Relaxed structures from a DFT study of the Ga vacancy at the Ga core of the 30° Shockley partial in GaAs (F-43m)

They can include metastable forms and reference structures, such as a clean host or a free molecule. Learned potentials proposed many of the starting structures, and made any amorphous part.

The defect in the perfect supercell (As288Ga287, net moment 1 μB), relaxed in r2SCAN:
575
Lattice="20.8284 -19.6372 0 20.8284 19.6372 0 0 0 16.0337" pbc="T T T"
As 20.83 -17.181 0.002
Ga 23.145 -16.362 -0.001
As 16.2 -13.914 0.002
Ga 18.513 -13.093 0.001
As 11.573 -10.643 0.001
As 18.513 -10.637 0
Ga 13.886 -9.821 0
Ga 20.827 -9.816 0
As 13.888 -7.364 -0.001
As 20.829 -7.361 0
As 27.776 -7.361 0.008
Ga 9.261 -6.547 -0.001
Ga 16.201 -6.542 -0.001
Ga 23.145 -6.544 0.003
As 9.261 -4.09 -0.001
As 23.143 -4.089 0.003
As 30.066 -4.077 0.034
As 37.037 -4.082 0.022
Ga 4.633 -3.273 0.001
Ga 25.457 -3.272 0.009
As 4.632 -0.817 0
As 25.458 -0.819 0.005
As 32.404 -0.828 0.02
As 39.346 -0.817 0.008
Ga 0.004 0.002 0.003
Ga 27.773 -0.004 0.012
Ga 34.72 -0.009 0.015
As 27.774 2.449 0.005
As 34.716 2.445 0.008
Ga 30.092 3.256 0.006
Ga 37.03 3.267 0.005
As 30.09 5.713 0.002
Ga 32.402 6.538 0.003
Ga 27.775 9.811 0
As 13.843 12.328 0.026
As 27.776 12.268 -0.001
As 23.148 15.546 0.002
Ga 18.527 16.369 0.008
Ga 30.079 -6.518 0.063
Ga 32.374 -3.277 0.088
As 15.028 9.038 1.924
Ga 19.673 -16.364 2.007
As 19.672 -13.909 2.005
As 26.613 -13.908 2.001
Ga 15.043 -13.095 2.007
Ga 21.986 -13.09 2.003
As 15.043 -10.639 2.005
As 21.986 -10.634 2.003
As 28.927 -10.635 2.001
Ga 10.417 -9.824 2.005
Ga 17.356 -9.817 2.004
Ga 24.301 -9.817 2.003
As 10.417 -7.367 2.004
As 17.358 -7.361 2.004
As 24.302 -7.362 2.008
As 31.23 -7.366 2.043
Ga 12.731 -6.545 2.003
Ga 19.672 -6.54 2.005
Ga 26.616 -6.544 2.018
As 5.79 -4.093 2.005
As 12.73 -4.088 2.001
As 19.671 -4.083 2.003
As 26.609 -4.09 2.02
Ga 8.103 -3.272 2.003
Ga 15.043 -3.264 2
Ga 21.987 -3.269 2.007
Ga 28.917 -3.266 2.043
Ga 35.883 -3.267 2.029
As 1.159 -0.819 2.007
As 8.102 -0.816 2.002
As 15.042 -0.807 1.995
As 21.986 -0.814 2.003
As 28.928 -0.816 2.023
As 35.876 -0.817 2.021
Ga 3.474 0 2.005
Ga 10.415 0.006 1.999
Ga 17.351 0.025 1.985
Ga 24.302 0 2.011
Ga 31.245 -0.01 2.031
Ga 38.192 0 2.014
As 31.247 2.443 2.017
As 3.472 2.455 2.003
As 10.415 2.462 1.997
As 17.345 2.486 1.966
As 24.302 2.454 2.003
As 38.188 2.454 2.01
Ga 5.786 3.274 2.001
Ga 12.728 3.285 1.992
Ga 19.666 3.284 1.988
Ga 26.618 3.267 2.01
Ga 33.561 3.264 2.014
As 12.727 5.74 1.985
As 19.663 5.737 1.977
As 26.617 5.722 2.004
As 33.559 5.72 2.009
Ga 8.099 6.547 1.999
Ga 21.981 6.548 1.99
Ga 28.934 6.53 2.01
Ga 15.036 6.576 1.954
As 21.979 9.002 1.983
As 28.933 8.988 2.005
Ga 10.413 9.815 1.999
Ga 17.354 9.822 1.971
Ga 24.297 9.816 1.995
As 17.339 12.276 1.987
As 24.303 12.271 2
Ga 19.664 13.092 1.992
Ga 26.618 13.088 2.003
As 19.675 15.546 2.011
Ga 21.99 16.363 2.007
Ga 33.52 -6.511 2.061
As 33.56 -4.072 2.068
As 20.829 -17.184 4.011
Ga 23.143 -16.365 4.008
As 16.2 -13.912 4.012
As 23.141 -13.91 4.007
Ga 18.514 -13.091 4.009
Ga 25.455 -13.092 4.006
As 11.573 -10.644 4.011
As 18.513 -10.636 4.008
As 25.455 -10.637 4.007
Ga 13.886 -9.821 4.01
Ga 20.826 -9.816 4.007
Ga 27.77 -9.821 4.009
As 13.887 -7.364 4.008
As 20.83 -7.36 4.01
As 27.768 -7.366 4.024
Ga 9.26 -6.548 4.008
Ga 16.201 -6.541 4.008
Ga 23.146 -6.543 4.015
Ga 30.078 -6.547 4.049
As 9.259 -4.093 4.007
As 16.199 -4.084 4.005
As 23.143 -4.088 4.015
As 30.086 -4.094 4.038
As 37.034 -4.094 4.026
Ga 4.631 -3.275 4.009
Ga 11.572 -3.271 4.006
Ga 18.511 -3.258 4.004
Ga 25.458 -3.274 4.027
As 4.63 -0.82 4.009
As 11.572 -0.815 4.003
As 18.507 -0.8 3.996
As 25.46 -0.82 4.019
As 32.405 -0.824 4.041
As 39.345 -0.821 4.017
Ga 0.003 -0.002 4.012
Ga 6.944 0 4.006
Ga 13.884 0.008 4
Ga 20.826 0.007 4.004
Ga 27.776 -0.004 4.031
Ga 34.72 -0.006 4.03
As 27.774 2.449 4.02
As 34.717 2.448 4.02
As 6.943 2.455 4.005
As 13.884 2.463 3.995
As 20.824 2.461 3.996
Ga 30.095 3.249 4.031
Ga 9.256 3.275 4.002
Ga 16.197 3.286 3.98
Ga 23.14 3.275 4.004
Ga 37.03 3.27 4.015
As 9.256 5.729 4.001
As 16.195 5.739 3.961
As 23.139 5.729 3.997
As 30.091 5.708 4.018
Ga 11.571 6.546 3.994
Ga 18.512 6.55 3.984
Ga 25.456 6.542 4.006
Ga 32.402 6.536 4.015
As 11.569 9 3.998
As 18.514 9.003 3.975
As 25.457 8.997 4.001
Ga 13.882 9.819 3.951
Ga 20.829 9.818 3.989
Ga 27.773 9.811 4.006
As 13.889 12.27 4.02
As 20.826 12.272 3.995
As 27.775 12.267 4.007
Ga 16.203 13.091 4.004
Ga 23.142 13.089 4.002
As 23.145 15.544 4.011
Ga 18.52 16.362 4.017
Ga 32.397 -3.272 4.076
As 15.054 8.982 5.932
Ga 19.671 -16.367 6.015
As 19.669 -13.912 6.014
As 26.611 -13.911 6.009
Ga 15.043 -13.097 6.017
Ga 21.983 -13.092 6.012
As 15.043 -10.641 6.014
As 21.98 -10.636 6.011
As 28.927 -10.64 6.009
Ga 17.356 -9.818 6.013
Ga 24.293 -9.819 6.01
As 10.416 -7.367 6.013
As 17.358 -7.361 6.013
As 24.304 -7.364 6.021
As 31.249 -7.376 6.036
Ga 33.562 -6.563 6.049
Ga 12.73 -6.545 6.013
Ga 19.672 -6.539 6.013
Ga 26.621 -6.549 6.035
As 5.788 -4.094 6.013
As 12.729 -4.089 6.011
As 19.668 -4.081 6.01
As 26.622 -4.095 6.032
Ga 8.101 -3.274 6.012
Ga 15.042 -3.265 6.01
Ga 21.983 -3.268 6.017
Ga 28.941 -3.283 6.049
Ga 35.883 -3.287 6.041
As 1.158 -0.821 6.016
As 8.101 -0.819 6.011
As 15.041 -0.81 6.007
As 21.983 -0.813 6.011
As 28.935 -0.831 6.036
As 35.875 -0.831 6.03
Ga 3.472 -0.002 6.013
Ga 10.414 0.002 6.008
Ga 17.353 0.016 6.004
Ga 24.299 0.001 6.019
Ga 38.187 -0.007 6.022
As 31.254 2.417 6.041
As 38.186 2.448 6.018
As 3.47 2.453 6.012
As 10.413 2.456 6.005
As 17.35 2.473 5.996
As 24.298 2.456 6.012
Ga 5.784 3.271 6.01
Ga 12.726 3.278 6.001
Ga 19.668 3.28 6
Ga 26.614 3.27 6.02
Ga 33.56 3.258 6.028
As 12.726 5.73 5.998
As 19.668 5.732 5.993
As 26.614 5.724 6.013
As 33.558 5.715 6.02
Ga 8.097 6.544 6.007
Ga 15.045 6.538 5.972
Ga 21.983 6.548 6.002
Ga 28.931 6.535 6.018
As 21.987 9.002 5.996
As 28.93 8.991 6.013
Ga 10.418 9.807 6.016
Ga 17.363 9.814 5.982
Ga 24.301 9.816 6.005
Ga 31.243 9.814 6.014
As 17.367 12.267 5.996
As 24.3 12.271 6.007
Ga 19.677 13.087 6.005
Ga 26.615 13.087 6.01
As 19.673 15.541 6.02
Ga 21.986 16.361 6.016
As 33.571 -4.115 6.062
Ga 31.262 -0.049 6.069
Ga 13.921 9.793 7.932
As 20.826 -17.188 8.019
Ga 23.14 -16.368 8.017
As 16.198 -13.92 8.021
As 23.138 -13.913 8.015
Ga 18.512 -13.095 8.018
Ga 25.452 -13.095 8.013
As 11.572 -10.644 8.019
As 18.512 -10.639 8.017
As 25.446 -10.64 8.011
Ga 13.886 -9.821 8.018
Ga 20.826 -9.817 8.017
Ga 27.758 -9.825 8.007
As 13.887 -7.365 8.017
As 20.83 -7.361 8.019
As 27.791 -7.372 8.035
Ga 9.258 -6.547 8.017
Ga 16.2 -6.542 8.017
Ga 23.147 -6.545 8.024
As 9.259 -4.091 8.016
As 16.199 -4.086 8.015
As 23.143 -4.09 8.021
As 37.029 -4.114 8.04
Ga 4.63 -3.275 8.018
Ga 11.572 -3.269 8.015
Ga 18.511 -3.262 8.015
Ga 25.458 -3.275 8.029
As 4.629 -0.82 8.018
As 11.572 -0.813 8.014
As 18.509 -0.805 8.011
As 25.458 -0.82 8.024
As 39.342 -0.829 8.024
Ga 6.943 0 8.015
Ga 13.885 0.011 8.011
Ga 20.826 0.008 8.014
Ga 27.774 -0.007 8.034
Ga 34.715 -0.029 8.04
As 27.773 2.447 8.025
As 34.714 2.431 8.029
As 6.942 2.454 8.014
As 13.884 2.466 8.008
As 20.824 2.462 8.009
Ga 9.256 3.275 8.009
Ga 16.195 3.295 8.004
Ga 23.14 3.276 8.014
Ga 30.092 3.253 8.034
Ga 37.026 3.26 8.024
As 9.256 5.728 8.008
As 23.14 5.73 8.009
As 30.089 5.711 8.024
As 16.192 5.752 7.996
Ga 25.456 6.545 8.015
Ga 32.401 6.537 8.022
Ga 11.568 6.559 8
Ga 18.512 6.552 7.997
As 11.578 9.007 8.015
As 18.52 9.002 7.988
As 25.456 8.999 8.013
Ga 20.831 9.819 8
Ga 27.772 9.813 8.017
As 13.912 12.231 8.03
As 20.83 12.273 8.012
As 27.772 12.269 8.016
Ga 16.214 13.063 8.008
Ga 23.143 13.089 8.014
As 23.144 15.544 8.02
Ga 18.508 16.353 8.025
Ga 20.827 19.631 8.021
Ga 30.12 -6.565 8.059
As 30.105 -4.117 8.053
Ga 32.46 -3.414 8.138
As 32.427 -0.918 8.073
Ga 19.666 -16.373 10.023
As 19.668 -13.916 10.022
As 26.606 -13.917 10.017
Ga 15.042 -13.099 10.024
Ga 21.982 -13.094 10.02
As 28.895 -10.656 10.007
As 15.042 -10.642 10.022
As 21.983 -10.638 10.021
Ga 10.415 -9.823 10.022
Ga 17.355 -9.819 10.021
Ga 24.297 -9.82 10.02
Ga 31.191 -9.836 10.019
As 10.416 -7.366 10.021
As 17.357 -7.363 10.021
As 24.311 -7.365 10.028
Ga 26.631 -6.551 10.035
Ga 12.729 -6.544 10.021
Ga 19.671 -6.541 10.022
As 5.789 -4.092 10.022
As 12.73 -4.088 10.02
As 19.669 -4.085 10.02
As 26.618 -4.096 10.033
Ga 8.102 -3.271 10.021
Ga 15.042 -3.265 10.019
Ga 21.984 -3.269 10.023
Ga 28.934 -3.286 10.04
As 35.867 -0.864 10.035
As 1.156 -0.822 10.025
As 8.102 -0.815 10.02
As 15.042 -0.809 10.016
As 21.983 -0.814 10.019
As 28.935 -0.832 10.036
Ga 3.47 -0.004 10.022
Ga 10.415 0.008 10.018
Ga 17.353 0.018 10.016
Ga 24.298 0.001 10.025
Ga 31.261 -0.044 10.045
Ga 38.178 -0.024 10.029
As 31.252 2.419 10.036
As 38.181 2.435 10.027
As 3.469 2.45 10.021
As 10.415 2.464 10.015
As 17.351 2.476 10.011
As 24.299 2.455 10.02
Ga 5.782 3.268 10.018
Ga 12.727 3.291 10.011
Ga 19.668 3.285 10.013
Ga 26.614 3.27 10.025
Ga 33.559 3.257 10.03
As 12.726 5.747 10.005
As 19.667 5.738 10.007
As 26.614 5.724 10.021
As 33.558 5.714 10.026
Ga 8.089 6.535 10.011
Ga 28.931 6.537 10.025
Ga 15.03 6.587 10.004
Ga 21.983 6.551 10.012
As 15.039 9.044 9.968
As 21.982 9.005 10.011
As 28.93 8.993 10.021
Ga 17.357 9.831 9.981
Ga 24.298 9.818 10.017
As 17.35 12.275 10.024
As 24.3 12.273 10.02
Ga 19.664 13.088 10.021
Ga 26.615 13.089 10.021
As 19.67 15.541 10.028
Ga 21.984 16.36 10.025
As 31.303 -7.398 10.054
As 33.634 -4.388 10.139
Ga 35.853 -3.33 10.06
Ga 33.785 -7.035 10.306
Ga 13.768 10.329 11.687
As 20.827 -17.186 12.028
Ga 23.142 -16.365 12.025
As 16.199 -13.92 12.028
As 23.141 -13.91 12.025
Ga 18.512 -13.096 12.026
Ga 25.456 -13.091 12.022
As 11.573 -10.643 12.026
As 18.512 -10.639 12.025
As 25.454 -10.636 12.025
Ga 13.886 -9.821 12.026
Ga 20.826 -9.818 12.025
Ga 27.769 -9.822 12.02
As 13.887 -7.365 12.025
As 20.829 -7.362 12.025
As 27.798 -7.368 12.044
Ga 30.123 -6.553 12.02
Ga 9.259 -6.546 12.025
Ga 16.2 -6.543 12.024
Ga 23.145 -6.545 12.028
As 9.26 -4.09 12.025
As 16.2 -4.086 12.023
As 23.142 -4.09 12.028
As 30.094 -4.104 12.044
As 37.032 -4.141 12.04
Ga 32.435 -3.364 12.017
Ga 4.633 -3.272 12.026
Ga 11.573 -3.267 12.024
Ga 18.512 -3.263 12.023
Ga 25.457 -3.274 12.032
As 32.42 -0.889 12.048
As 4.633 -0.816 12.026
As 11.573 -0.81 12.021
As 18.511 -0.807 12.02
As 25.457 -0.82 12.03
As 39.341 -0.83 12.033
Ga 6.948 0.007 12.024
Ga 13.886 0.014 12.019
Ga 20.827 0.007 12.023
Ga 27.773 -0.006 12.033
Ga 34.718 -0.024 12.031
As 27.773 2.448 12.03
As 34.715 2.434 12.033
As 6.95 2.464 12.022
As 13.885 2.472 12.014
As 20.827 2.461 12.017
Ga 9.264 3.294 12.019
Ga 16.192 3.307 12.014
Ga 23.142 3.276 12.022
Ga 30.091 3.255 12.032
Ga 37.027 3.26 12.029
As 23.141 5.73 12.018
As 30.089 5.712 12.028
As 9.269 5.754 12.014
As 16.191 5.769 12
Ga 25.457 6.544 12.024
Ga 32.401 6.537 12.028
Ga 11.585 6.598 12.006
Ga 18.511 6.571 12.007
As 18.5 9.021 12.005
As 25.457 8.999 12.022
As 11.604 9.065 11.986
Ga 20.817 9.822 12.014
Ga 27.773 9.814 12.025
As 20.826 12.276 12.023
As 27.774 12.27 12.025
Ga 16.035 13.015 12.004
Ga 23.141 13.091 12.025
As 23.146 15.547 12.027
Ga 18.511 16.349 12.037
Ga 20.827 19.634 12.029
As 14.938 9.221 13.8
As 33.667 -6.588 13.902
Ga 14.999 6.707 13.936
Ga 19.668 -16.371 14.032
As 19.669 -13.914 14.031
As 26.623 -13.897 14.025
Ga 15.043 -13.098 14.031
Ga 21.983 -13.093 14.029
As 15.043 -10.641 14.03
As 21.983 -10.637 14.029
As 28.945 -10.609 14.023
Ga 10.416 -9.823 14.03
Ga 17.356 -9.819 14.029
Ga 24.297 -9.819 14.029
As 10.417 -7.366 14.029
As 17.358 -7.363 14.028
As 24.304 -7.364 14.033
Ga 12.73 -6.544 14.029
Ga 19.672 -6.542 14.029
Ga 26.619 -6.546 14.035
As 5.791 -4.091 14.03
As 12.73 -4.088 14.027
As 19.67 -4.086 14.028
As 26.615 -4.093 14.039
Ga 8.104 -3.269 14.029
Ga 15.043 -3.265 14.026
Ga 21.985 -3.269 14.031
Ga 28.928 -3.276 14.04
Ga 35.899 -3.303 14.035
As 1.162 -0.815 14.032
As 8.105 -0.812 14.028
As 15.043 -0.808 14.023
As 21.985 -0.815 14.027
As 28.93 -0.825 14.04
As 35.861 -0.844 14.042
Ga 3.476 0.004 14.03
Ga 10.419 0.014 14.024
Ga 17.354 0.018 14.022
Ga 24.3 0.001 14.032
Ga 31.251 -0.032 14.037
Ga 38.182 -0.016 14.035
As 31.25 2.428 14.035
As 38.181 2.442 14.034
As 3.477 2.46 14.028
As 10.42 2.473 14.021
As 17.352 2.477 14.012
As 24.301 2.454 14.027
Ga 5.792 3.282 14.026
Ga 12.733 3.304 14.014
Ga 19.67 3.287 14.018
Ga 26.616 3.269 14.033
Ga 33.559 3.26 14.035
As 19.666 5.74 14.011
As 26.616 5.723 14.028
As 33.558 5.716 14.032
As 12.729 5.767 14.006
Ga 21.983 6.55 14.021
Ga 28.932 6.536 14.031
Ga 8.112 6.565 14.02
As 21.983 9.004 14.016
As 28.932 8.992 14.029
Ga 10.448 9.826 14.001
Ga 24.299 9.818 14.025
Ga 17.306 9.853 13.995
As 17.338 12.296 13.993
As 24.301 12.273 14.028
Ga 19.662 13.099 14.023
Ga 26.617 13.09 14.03
As 19.679 15.55 14.037
Ga 21.993 16.367 14.033
As 31.271 -7.322 14.09
As 33.542 -4.115 14.114
Ga 13.882 9.844 15.922
As 23.145 -13.907 16.032
Ga 25.459 -13.088 16.03
As 25.46 -10.633 16.031
Ga 27.775 -9.816 16.031
As 16.2 -4.086 16.031
Ga 11.574 -3.266 16.031
Ga 18.514 -3.264 16.031
As 11.574 -0.809 16.028
As 18.513 -0.808 16.024
Ga 6.946 0.004 16.031
Ga 13.887 0.017 16.024
Ga 20.829 0.007 16.03
As 6.946 2.46 16.03
As 13.883 2.476 16.017
As 20.828 2.461 16.023
Ga 9.259 3.282 16.026
Ga 16.183 3.334 15.992
Ga 23.144 3.274 16.031
As 9.258 5.738 16.025
As 23.143 5.728 16.024
As 16.166 5.809 15.952
Ga 25.459 6.542 16.032
Ga 11.57 6.56 16.017
Ga 18.5 6.566 16.007
As 11.572 9.016 16.02
As 18.491 9.017 15.989
As 25.459 8.997 16.028
Ga 20.813 9.823 16.012
As 20.826 12.276 16.025
Ga 16.211 13.109 16.002
Ga 23.143 13.091 16.032
